Relaxed surfaces of La3AlN (Pm-3m)

Miller indices refer to the conventional cell with roughly a = 5.1 Å. A slab's termination, or an adsorbate's site, needn't be the most stable one. Unless it was free, the lattice is the bulk crystal's, which may come from another functional.

A (100) slab with La2N beyond the crystal's formula (Al2La8N3), relaxed in r2SCAN:
13
Lattice="5.1008 0 0 0 5.1008 0 0 0 25.8417" pbc="T T F"
La 2.55 0 7.774
La 0 2.55 7.774
N 2.55 2.55 7.912
Al 0 0 10.28
La 2.55 2.55 10.381
La 2.55 0 12.921
La 0 2.55 12.921
N 2.55 2.55 12.921
La 2.55 2.55 15.461
Al 0 0 15.562
N 2.55 2.55 17.93
La 2.55 0 18.068
La 0 2.55 18.068

A (100) slab with AlLa beyond the crystal's formula (Al3La7N2), relaxed in r2SCAN:
12
Lattice="5.1008 0 0 0 5.1008 0 0 0 25.8417" pbc="T T F"
La 2.55 2.55 7.92
Al 0 0 8.309
N 2.55 2.55 10.244
La 2.55 0 10.414
La 0 2.55 10.414
Al 0 0 12.921
La 2.55 2.55 12.921
La 2.55 0 15.427
La 0 2.55 15.427
N 2.55 2.55 15.598
Al 0 0 17.533
La 2.55 2.55 17.922

A (100) slab with La2 beyond the crystal's formula (Al4La14N4), relaxed in r2SCAN:
22
Lattice="7.2137 0 0 0 7.2137 0 0 0 25.8417" pbc="T T F"
La 3.607 0 7.974
La 0 3.607 7.974
Al 3.607 3.607 8.292
N 3.607 0 10.217
N 0 3.607 10.217
La 1.847 1.847 10.485
La 5.367 1.847 10.485
La 1.847 5.367 10.485
La 5.367 5.367 10.485
Al 0 0 12.921
La 3.607 0 12.921
La 0 3.607 12.921
Al 3.607 3.607 12.921
La 1.847 1.847 15.357
La 5.367 1.847 15.357
La 1.847 5.367 15.357
La 5.367 5.367 15.357
N 3.607 0 15.624
N 0 3.607 15.624
Al 3.607 3.607 17.55
La 3.607 0 17.868
La 0 3.607 17.868

A (100) slab with La4 beyond the crystal's formula (Al4La16N4), relaxed in r2SCAN:
24
Lattice="5.1008 0 0 0 10.2017 0 0 0 25.8417" pbc="T T F"
La 2.55 5.326 7.66
La 2.55 9.977 7.66
N 2.55 7.651 7.929
La 0 7.651 8.109
La 0 2.55 8.221
La 2.55 2.55 10.336
Al 0 5.127 10.31
Al 0 10.175 10.31
La 2.55 7.651 10.505
N 2.55 2.55 12.818
La 2.55 0 12.921
La 0 2.55 12.85
La 2.55 5.101 12.921
La 0 7.651 12.991
N 2.55 7.651 13.024
La 2.55 2.55 15.337
Al 0 0.026 15.531
Al 0 5.075 15.531
La 2.55 7.651 15.505
La 0 7.651 17.621
La 0 2.55 17.733
N 2.55 2.55 17.913
La 2.55 0.225 18.181
La 2.55 4.876 18.181
